Relaxed structures from a DFT study of 2,2,6,6-tetramethyl-3,5-heptanedione (enol) adsorbed on β-Si3N4(0001) with 6.0 F and 6.0 NH per nm²

They can include metastable forms and reference structures, such as a clean host or a free molecule. Learned potentials proposed many of the starting structures, and made any amorphous part.

A slab (C11F9H47N60O2Si45), relaxed in r2SCAN+rVV10 with the first 60 atoms held:
174
Lattice="13.1581 0 0 -6.5791 11.3953 0 0 0 32" pbc="T T F"
H 10.907 0.976 5
H 6.859 1.361 5
H 1.971 1.461 5
H 4.328 4.775 5
H 0.28 5.159 5
H 8.55 5.26 5
H -2.251 8.573 5
H 6.859 8.957 5
H 1.971 9.058 5
H 4.546 1.866 5.36
H -0.657 2.727 5.36
H 9.268 3.005 5.359
H -2.033 5.664 5.36
H 5.922 6.525 5.36
H 2.689 6.803 5.359
H 4.546 9.463 5.36
H -0.657 10.323 5.36
H -3.89 10.602 5.359
N 8.772 0 6.197
Si 10.487 0.212 6.197
Si 7.731 1.379 6.197
Si 1.52 2.207 6.197
N -0.203 2.392 6.197
N 4.609 2.426 6.197
N 8.752 2.779 6.197
N 2.193 3.798 6.197
Si 3.908 4.011 6.197
Si 1.152 5.177 6.197
Si 8.099 6.006 6.197
N -1.97 6.225 6.197
N 6.376 6.191 6.197
N 2.173 6.577 6.197
N -4.386 7.597 6.197
Si -2.672 7.809 6.197
Si 7.731 8.975 6.197
Si 1.52 9.804 6.197
N -0.203 9.989 6.197
N 4.609 10.023 6.197
N -4.406 10.375 6.197
N 4.386 0 7.649
N 10.985 1.02 7.649
N 1.97 1.372 7.649
N 6.782 1.406 7.649
Si 5.059 1.591 7.649
Si -1.152 2.42 7.649
Si 9.251 3.586 7.649
N -2.193 3.799 7.649
N 4.406 4.818 7.649
N 0.203 5.205 7.649
N 8.549 5.171 7.649
Si -1.52 5.389 7.649
Si 5.427 6.218 7.649
Si 2.672 7.384 7.649
N 4.386 7.597 7.649
N -2.173 8.617 7.649
N 1.97 8.969 7.649
N 6.782 9.003 7.649
Si 5.059 9.188 7.649
Si -1.152 10.017 7.649
Si -3.908 11.183 7.649
N 8.772 -0.001 9.105
Si 10.488 0.202 9.092
Si 7.737 1.384 9.093
Si 1.511 2.209 9.094
N -0.218 2.385 9.104
N 4.623 2.416 9.107
N 8.755 2.792 9.103
N 2.192 3.797 9.102
Si 3.909 4 9.091
Si 1.16 5.183 9.092
Si 8.088 6.01 9.091
N -1.959 6.214 9.103
N 6.36 6.187 9.104
N 2.174 6.593 9.104
N -4.386 7.598 9.105
Si -2.669 7.799 9.091
Si 7.74 8.984 9.093
Si 1.508 9.807 9.092
N -0.22 9.984 9.105
N 4.621 10.013 9.105
N -4.401 10.392 9.106
N 10.95 1.027 10.537
N 1.996 1.397 10.538
N 6.795 1.37 10.539
N 4.36 4.836 10.527
N 0.212 5.168 10.534
N 8.573 5.194 10.534
N -2.204 8.624 10.534
N 1.988 8.994 10.537
N 6.794 8.972 10.538
Si 5.077 1.596 10.581
Si -1.161 2.404 10.57
Si 9.244 3.6 10.568
Si -1.503 5.383 10.566
Si 5.413 6.205 10.569
Si 2.662 7.4 10.571
Si 5.078 9.187 10.572
Si -1.161 10.006 10.574
Si -3.91 11.199 10.575
N 4.389 0.004 10.678
N 10.964 3.795 10.67
N 4.385 7.599 10.677
N -0.141 2.352 11.945
N 4.629 2.521 11.947
N 8.689 2.745 11.946
N 6.437 6.144 11.944
N -1.971 6.291 11.939
N 2.099 6.543 11.944
N 4.617 10.098 11.947
Si 10.466 0.229 11.981
Si 7.731 1.349 11.981
Si 1.547 2.213 11.987
Si 3.88 4.035 11.974
Si 1.144 5.145 11.98
Si 8.124 6.014 11.977
Si -2.696 7.819 11.971
Si 7.73 8.949 11.982
Si 1.543 9.815 11.982
N -0.144 9.957 11.955
N -4.458 10.335 11.95
N 2.19 3.796 12.134
N 8.77 7.593 12.129
N 2.196 11.393 12.136
H -0.609 2.586 12.812
H 9.138 3.025 12.809
H -1.95 5.767 12.805
H 5.973 6.401 12.806
H 2.561 6.809 12.805
H 4.631 9.568 12.81
H -0.607 10.271 12.803
H -3.981 10.588 12.809
H 4.695 2.06 12.851
F 4.318 4.932 13.221
F 2.065 8.992 13.246
F 10.922 1.072 13.258
F 6.784 1.322 13.263
F 2.031 1.387 13.257
F 0.186 5.126 13.256
F 8.633 5.199 13.252
F -2.238 8.645 13.251
F 6.771 8.918 13.257
H 6.226 4.049 14.417
H 4.337 0.666 14.693
H -0.417 8.932 14.67
O 4.486 2.106 14.888
O -2.077 11.058 14.911
H 7.551 3.355 15.36
C 6.672 4.002 15.41
H 3.942 4.466 15.557
H 0.895 9.732 15.557
H 7.005 5.003 15.693
H -2.731 8.762 15.678
C 0.008 9.103 15.657
C 5.19 2.123 15.935
C -1.388 11.094 16.032
H 0.32 8.137 16.061
C 5.662 3.479 16.445
C 4.45 4.417 16.517
C 5.549 0.91 16.585
C -1.022 9.745 16.603
C -2.284 8.872 16.664
H 4.781 5.42 16.794
H -2.02 7.882 17.041
H 3.738 4.073 17.271
H -3.026 9.307 17.338
H 6.115 0.931 17.499
H 7.245 2.805 17.791
C 6.335 3.407 17.815
C -0.413 9.862 18
H 0.53 10.412 17.986
H 6.616 4.415 18.129
H -0.205 8.861 18.381
H 5.665 2.997 18.574
H -1.094 10.354 18.697

A slab (C11F9H47N60O2Si45), relaxed in r2SCAN+rVV10 with the first 60 atoms held:
174
Lattice="13.1581 0 0 -6.5791 11.3953 0 0 0 32" pbc="T T F"
H 10.907 0.976 5
H 6.859 1.361 5
H 1.971 1.461 5
H 4.328 4.775 5
H 0.28 5.159 5
H 8.55 5.26 5
H -2.251 8.573 5
H 6.859 8.957 5
H 1.971 9.058 5
H 4.546 1.866 5.36
H -0.657 2.727 5.36
H 9.268 3.005 5.359
H -2.033 5.664 5.36
H 5.922 6.525 5.36
H 2.689 6.803 5.359
H 4.546 9.463 5.36
H -0.657 10.323 5.36
H -3.89 10.602 5.359
N 8.772 0 6.197
Si 10.487 0.212 6.197
Si 7.731 1.379 6.197
Si 1.52 2.207 6.197
N -0.203 2.392 6.197
N 4.609 2.426 6.197
N 8.752 2.779 6.197
N 2.193 3.798 6.197
Si 3.908 4.011 6.197
Si 1.152 5.177 6.197
Si 8.099 6.006 6.197
N -1.97 6.225 6.197
N 6.376 6.191 6.197
N 2.173 6.577 6.197
N -4.386 7.597 6.197
Si -2.672 7.809 6.197
Si 7.731 8.975 6.197
Si 1.52 9.804 6.197
N -0.203 9.989 6.197
N 4.609 10.023 6.197
N -4.406 10.375 6.197
N 4.386 0 7.649
N 10.985 1.02 7.649
N 1.97 1.372 7.649
N 6.782 1.406 7.649
Si 5.059 1.591 7.649
Si -1.152 2.42 7.649
Si 9.251 3.586 7.649
N -2.193 3.799 7.649
N 4.406 4.818 7.649
N 0.203 5.205 7.649
N 8.549 5.171 7.649
Si -1.52 5.389 7.649
Si 5.427 6.218 7.649
Si 2.672 7.384 7.649
N 4.386 7.597 7.649
N -2.173 8.617 7.649
N 1.97 8.969 7.649
N 6.782 9.003 7.649
Si 5.059 9.188 7.649
Si -1.152 10.017 7.649
Si -3.908 11.183 7.649
N 8.771 0.001 9.105
Si 10.488 0.202 9.092
Si 7.737 1.386 9.093
Si 1.511 2.21 9.093
N -0.218 2.387 9.103
N 4.621 2.416 9.105
N 8.754 2.795 9.103
N 2.194 3.799 9.105
Si 3.911 4 9.094
Si 1.16 5.184 9.092
Si 8.088 6.011 9.091
N -1.958 6.215 9.102
N 6.359 6.184 9.105
N 2.177 6.592 9.105
N -4.386 7.598 9.102
Si -2.67 7.799 9.089
Si 7.739 8.985 9.092
Si 1.51 9.808 9.092
N -0.218 9.985 9.103
N 4.62 10.012 9.104
N -4.402 10.393 9.108
N 10.949 1.029 10.535
N 1.994 1.401 10.539
N 6.792 1.376 10.538
N 4.374 4.824 10.54
N 0.214 5.171 10.536
N 8.573 5.199 10.533
N -2.207 8.626 10.53
N 1.995 8.995 10.537
N 6.793 8.965 10.533
Si 5.074 1.589 10.573
Si -1.164 2.407 10.567
Si 9.243 3.605 10.567
Si -1.503 5.385 10.566
Si 5.42 6.203 10.575
Si 2.667 7.4 10.571
Si 5.079 9.185 10.57
Si -1.163 10.005 10.569
Si -3.918 11.198 10.583
N 4.385 0 10.677
N 10.964 3.798 10.667
N 4.388 7.595 10.676
N -0.146 2.36 11.942
N 8.691 2.746 11.943
N -1.972 6.294 11.937
N 2.107 6.545 11.947
N -0.137 9.961 11.94
N 4.609 10.098 11.942
Si 10.466 0.231 11.979
Si 7.73 1.354 11.98
Si 1.54 2.222 11.98
N 4.607 2.495 11.951
Si 3.885 4.027 11.985
Si 1.147 5.151 11.981
Si 8.13 6.022 11.978
N 6.443 6.147 11.951
Si -2.693 7.824 11.971
Si 7.724 8.952 11.983
Si 1.548 9.818 11.98
N -4.479 10.346 11.956
N 8.774 0.003 12.136
N 2.191 3.801 12.135
N -4.384 7.602 12.136
H 4.598 1.956 12.809
H -0.614 2.589 12.81
H 9.146 3.019 12.804
H -1.934 5.779 12.808
H 5.991 6.426 12.814
H 2.558 6.821 12.81
H 4.654 9.581 12.811
H -0.594 10.248 12.798
H -4.09 10.619 12.855
F 8.654 5.192 13.237
F -2.187 8.65 13.232
F 6.725 8.905 13.224
F 10.925 1.073 13.255
F 6.781 1.338 13.262
F 2.024 1.409 13.26
F 4.343 4.868 13.26
F 0.187 5.132 13.257
F 2.038 9 13.259
H -2.147 11.124 14.009
H -0.611 9.147 14.938
C 4.329 0.058 15.048
O -4.246 9.632 15.01
H 3.368 0.561 15.136
H 8.031 8.39 15.089
H 10.044 4.785 15.213
H 5.128 0.772 15.258
H 7.474 4.832 15.299
O 7.828 7.437 15.411
C -3.273 9.271 15.718
C -0.765 9.623 15.907
C -2.152 10.271 16.008
H 0.001 10.392 16.038
C 8.874 7.096 16.13
C 10.051 4.907 16.297
C -3.236 7.972 16.303
C 7.547 4.976 16.376
H -2.171 5.388 16.584
H 6.661 5.519 16.705
H -0.606 8.87 16.68
H 10.024 3.915 16.755
C 8.829 5.716 16.761
H 7.547 3.995 16.856
H -2.393 7.673 16.906
C -2.373 10.777 17.446
H -3.354 11.245 17.546
H 4.968 0.124 17.692
H -2.305 9.961 18.168
C 8.875 5.879 18.29
H -3.361 6.361 18.616
H 8.032 6.477 18.642
H 8.816 4.895 18.76

A slab (C11F9H47N60O2Si45), relaxed in r2SCAN+rVV10 with the first 60 atoms held:
174
Lattice="13.1581 0 0 -6.5791 11.3953 0 0 0 32" pbc="T T F"
H 10.907 0.976 5
H 6.859 1.361 5
H 1.971 1.461 5
H 4.328 4.775 5
H 0.28 5.159 5
H 8.55 5.26 5
H -2.251 8.573 5
H 6.859 8.957 5
H 1.971 9.058 5
H 4.546 1.866 5.36
H -0.657 2.727 5.36
H 9.268 3.005 5.359
H -2.033 5.664 5.36
H 5.922 6.525 5.36
H 2.689 6.803 5.359
H 4.546 9.463 5.36
H -0.657 10.323 5.36
H -3.89 10.602 5.359
N 8.772 0 6.197
Si 10.487 0.212 6.197
Si 7.731 1.379 6.197
Si 1.52 2.207 6.197
N -0.203 2.392 6.197
N 4.609 2.426 6.197
N 8.752 2.779 6.197
N 2.193 3.798 6.197
Si 3.908 4.011 6.197
Si 1.152 5.177 6.197
Si 8.099 6.006 6.197
N -1.97 6.225 6.197
N 6.376 6.191 6.197
N 2.173 6.577 6.197
N -4.386 7.597 6.197
Si -2.672 7.809 6.197
Si 7.731 8.975 6.197
Si 1.52 9.804 6.197
N -0.203 9.989 6.197
N 4.609 10.023 6.197
N -4.406 10.375 6.197
N 4.386 0 7.649
N 10.985 1.02 7.649
N 1.97 1.372 7.649
N 6.782 1.406 7.649
Si 5.059 1.591 7.649
Si -1.152 2.42 7.649
Si 9.251 3.586 7.649
N -2.193 3.799 7.649
N 4.406 4.818 7.649
N 0.203 5.205 7.649
N 8.549 5.171 7.649
Si -1.52 5.389 7.649
Si 5.427 6.218 7.649
Si 2.672 7.384 7.649
N 4.386 7.597 7.649
N -2.173 8.617 7.649
N 1.97 8.969 7.649
N 6.782 9.003 7.649
Si 5.059 9.188 7.649
Si -1.152 10.017 7.649
Si -3.908 11.183 7.649
Si 10.489 0.201 9.092
Si 7.739 1.383 9.089
Si 1.51 2.21 9.093
N -0.219 2.387 9.104
N 4.621 2.418 9.104
N 8.753 2.794 9.104
N 2.192 3.798 9.103
Si 3.908 4.002 9.092
Si 1.159 5.184 9.092
Si 8.088 6.011 9.092
N -1.961 6.213 9.102
N 6.361 6.187 9.104
N 2.176 6.593 9.104
N -4.386 7.598 9.106
Si -2.67 7.799 9.09
Si 7.74 8.986 9.095
Si 1.509 9.807 9.092
N -0.218 9.983 9.103
N 4.624 10.013 9.106
N -4.402 10.394 9.109
N 2.194 11.394 9.103
N 10.948 1.028 10.536
N 1.993 1.399 10.539
N 6.793 1.366 10.53
N 4.362 4.837 10.531
N 0.21 5.17 10.534
N 8.57 5.197 10.538
N -2.204 8.625 10.531
N 1.994 8.994 10.537
N 6.799 8.973 10.543
Si 5.077 1.594 10.573
Si -1.167 2.408 10.567
Si 9.235 3.601 10.572
Si -1.506 5.383 10.566
Si 5.416 6.206 10.57
Si 2.666 7.4 10.57
Si 5.082 9.187 10.573
Si -1.162 10.007 10.569
Si -3.912 11.199 10.582
N 4.388 0.004 10.672
N 10.957 3.796 10.67
N 4.388 7.6 10.676
N -0.149 2.364 11.939
N 4.629 2.518 11.939
N 8.672 2.743 11.949
N 6.438 6.15 11.947
N -1.973 6.291 11.938
N 2.103 6.545 11.944
N -0.141 9.956 11.945
N 4.619 10.099 11.949
Si 10.468 0.229 11.98
Si 7.725 1.338 11.972
Si 1.538 2.222 11.98
Si 3.882 4.033 11.977
Si 1.145 5.15 11.979
Si 8.126 6.02 11.982
Si -2.69 7.823 11.971
Si 7.736 8.958 11.99
Si 1.545 9.812 11.981
N -4.454 10.342 11.963
N 2.19 3.801 12.13
N -4.382 7.599 12.141
N 2.198 11.391 12.133
H 4.708 2.047 12.835
H -0.615 2.591 12.809
H 9.124 3.018 12.812
H -1.95 5.768 12.805
H 5.974 6.414 12.807
H 2.553 6.82 12.808
H 4.652 9.577 12.816
H -0.605 10.241 12.799
H -4 10.604 12.836
F 6.752 1.275 13.235
F 4.331 4.898 13.242
F -2.197 8.65 13.238
F 10.921 1.074 13.256
F 2 1.402 13.259
F 0.188 5.132 13.256
F 8.626 5.201 13.259
F 6.77 8.92 13.261
F 2.041 8.996 13.26
H 6.214 3.669 14.412
H 3.779 1.104 14.663
O 4.267 1.996 14.849
O -3.093 11.064 14.912
H -3.633 8.545 15.086
H 7.527 2.748 15.156
C 6.732 3.47 15.349
H -1.077 8.574 15.366
H 7.19 4.4 15.692
H 4.187 4.332 15.842
C 5.014 1.753 15.911
C -2.426 10.871 15.959
C -3.722 8.737 16.152
H -4.657 9.277 16.317
C 5.769 2.954 16.431
C -1.222 8.762 16.43
C 5.002 0.503 16.482
C 4.731 4.048 16.742
H -3.78 7.779 16.674
C -2.53 9.531 16.684
H -0.356 9.31 16.807
H -1.263 7.798 16.945
H 5.244 4.929 17.133
H 5.592 0.315 17.363
H 7.303 1.846 17.513
H 4.014 3.707 17.491
C 6.56 2.625 17.695
H 7.092 3.519 18.026
C -2.708 9.753 18.193
H -3.584 10.371 18.401
H 5.908 2.303 18.509
H -1.839 10.228 18.649
H -2.851 8.787 18.682

A slab (C11F9H47N60O2Si45), relaxed in r2SCAN+rVV10 with the first 60 atoms held:
174
Lattice="13.1581 0 0 -6.5791 11.3953 0 0 0 32" pbc="T T F"
H 10.907 0.976 5
H 6.859 1.361 5
H 1.971 1.461 5
H 4.328 4.775 5
H 0.28 5.159 5
H 8.55 5.26 5
H -2.251 8.573 5
H 6.859 8.957 5
H 1.971 9.058 5
H 4.546 1.866 5.36
H -0.657 2.727 5.36
H 9.268 3.005 5.359
H -2.033 5.664 5.36
H 5.922 6.525 5.36
H 2.689 6.803 5.359
H 4.546 9.463 5.36
H -0.657 10.323 5.36
H -3.89 10.602 5.359
N 8.772 0 6.197
Si 10.487 0.212 6.197
Si 7.731 1.379 6.197
Si 1.52 2.207 6.197
N -0.203 2.392 6.197
N 4.609 2.426 6.197
N 8.752 2.779 6.197
N 2.193 3.798 6.197
Si 3.908 4.011 6.197
Si 1.152 5.177 6.197
Si 8.099 6.006 6.197
N -1.97 6.225 6.197
N 6.376 6.191 6.197
N 2.173 6.577 6.197
N -4.386 7.597 6.197
Si -2.672 7.809 6.197
Si 7.731 8.975 6.197
Si 1.52 9.804 6.197
N -0.203 9.989 6.197
N 4.609 10.023 6.197
N -4.406 10.375 6.197
N 4.386 0 7.649
N 10.985 1.02 7.649
N 1.97 1.372 7.649
N 6.782 1.406 7.649
Si 5.059 1.591 7.649
Si -1.152 2.42 7.649
Si 9.251 3.586 7.649
N -2.193 3.799 7.649
N 4.406 4.818 7.649
N 0.203 5.205 7.649
N 8.549 5.171 7.649
Si -1.52 5.389 7.649
Si 5.427 6.218 7.649
Si 2.672 7.384 7.649
N 4.386 7.597 7.649
N -2.173 8.617 7.649
N 1.97 8.969 7.649
N 6.782 9.003 7.649
Si 5.059 9.188 7.649
Si -1.152 10.017 7.649
Si -3.908 11.183 7.649
N 8.773 -0.001 9.103
Si 10.489 0.201 9.092
Si 7.738 1.384 9.09
Si 1.51 2.209 9.093
N -0.219 2.387 9.103
N 4.622 2.417 9.104
N 8.752 2.794 9.103
N 2.192 3.798 9.103
Si 3.909 4.001 9.093
Si 1.16 5.183 9.092
Si 8.088 6.01 9.093
N -1.96 6.214 9.102
N 6.36 6.186 9.104
N 2.176 6.593 9.104
N -4.386 7.598 9.106
Si -2.67 7.799 9.091
Si 7.74 8.985 9.095
Si 1.509 9.807 9.092
N -0.218 9.983 9.104
N 4.624 10.013 9.106
N -4.402 10.393 9.108
N 10.948 1.028 10.535
N 1.992 1.399 10.539
N 6.793 1.367 10.532
N 4.363 4.835 10.534
N 0.211 5.17 10.534
N 8.569 5.197 10.539
N -2.204 8.624 10.534
N 1.994 8.995 10.537
N 6.798 8.971 10.542
Si 5.076 1.592 10.574
Si -1.168 2.408 10.565
Si 9.236 3.601 10.571
Si -1.506 5.383 10.565
Si 5.416 6.205 10.57
Si 2.666 7.4 10.57
Si 5.082 9.187 10.573
Si -1.162 10.006 10.57
Si -3.913 11.198 10.583
N 4.387 0.002 10.672
N 10.957 3.797 10.667
N 4.387 7.599 10.676
N -0.151 2.368 11.937
N 4.626 2.512 11.942
N 8.677 2.743 11.947
N 6.437 6.152 11.947
N -1.974 6.288 11.939
N 2.104 6.545 11.944
N -0.141 9.955 11.945
N 4.619 10.099 11.948
Si 10.468 0.229 11.98
Si 7.726 1.34 11.973
Si 1.534 2.223 11.977
Si 3.884 4.029 11.979
Si 1.146 5.15 11.979
Si 8.125 6.019 11.984
Si -2.689 7.821 11.974
Si 7.735 8.956 11.989
Si 1.545 9.813 11.981
N -4.456 10.341 11.961
N 2.191 3.8 12.131
N -4.381 7.598 12.142
N 2.198 11.391 12.133
H 4.703 2.037 12.836
H -0.617 2.591 12.807
H 9.129 3.018 12.81
H -1.948 5.766 12.805
H 5.973 6.418 12.806
H 2.55 6.823 12.809
H 4.652 9.577 12.815
H -0.607 10.232 12.802
H -4.012 10.601 12.84
F 6.76 1.287 13.241
F -2.192 8.641 13.246
F 10.922 1.073 13.256
F 1.985 1.401 13.258
F 4.337 4.884 13.251
F 0.19 5.132 13.257
F 8.618 5.199 13.262
F 6.768 8.917 13.258
F 2.042 8.996 13.259
H 3.713 1.014 14.624
H 6.174 3.555 14.595
O 4.214 1.887 14.846
O -3.236 10.983 14.864
H -3.803 8.458 14.985
H 7.393 2.559 15.399
C 6.623 3.315 15.558
H -1.315 8.462 15.564
H 4.059 4.223 15.845
C 4.834 1.636 15.983
H 7.098 4.216 15.951
C -4.028 8.674 16.027
C -2.681 10.783 15.972
H -4.964 9.235 16.057
C 4.721 0.397 16.568
C 5.568 2.823 16.563
H -4.174 7.728 16.553
C -1.584 8.657 16.603
C -2.896 9.454 16.692
C 4.529 3.937 16.786
H -1.708 7.697 17.111
H -0.759 9.189 17.08
H 5.026 4.813 17.208
H 5.21 0.205 17.507
H 3.751 3.614 17.481
H 6.986 1.689 17.767
C 6.247 2.483 17.887
C -3.249 9.7 18.166
H 6.765 3.368 18.26
H -4.139 10.326 18.259
H 5.524 2.175 18.644
H -3.457 8.742 18.648
H -2.436 10.176 18.715

The free adsorbate (C11H20O2), relaxed in r2SCAN+rVV10:
33
C11H20O2
C 1.027 3.239 -1.052
C 0.054 2.585 -0.059
C -1.237 3.411 0.008
C 0.697 2.523 1.324
C -0.303 1.211 -0.625
O -0.873 1.182 -1.746
C 0.005 0.003 0.067
C -0.316 -1.209 -0.508
O -0.906 -1.253 -1.678
C -0.041 -2.565 0.101
C -1.382 -3.302 0.252
C 0.64 -2.461 1.463
C 0.862 -3.344 -0.869
H 1.954 2.667 -1.128
H 1.276 4.247 -0.712
H 0.577 3.302 -2.042
H -1.947 2.973 0.714
H -1.712 3.46 -0.97
H -1.008 4.426 0.341
H 1.641 1.975 1.308
H 0.036 2.055 2.057
H 0.91 3.536 1.67
H 0.492 0.029 1.025
H -1.015 -0.251 -1.945
H -1.881 -3.402 -0.711
H -1.205 -4.298 0.661
H -2.047 -2.766 0.932
H 0.812 -3.465 1.857
H 1.608 -1.962 1.392
H 0.022 -1.922 2.183
H 1.05 -4.342 -0.469
H 1.823 -2.84 -0.997
H 0.391 -3.441 -1.845
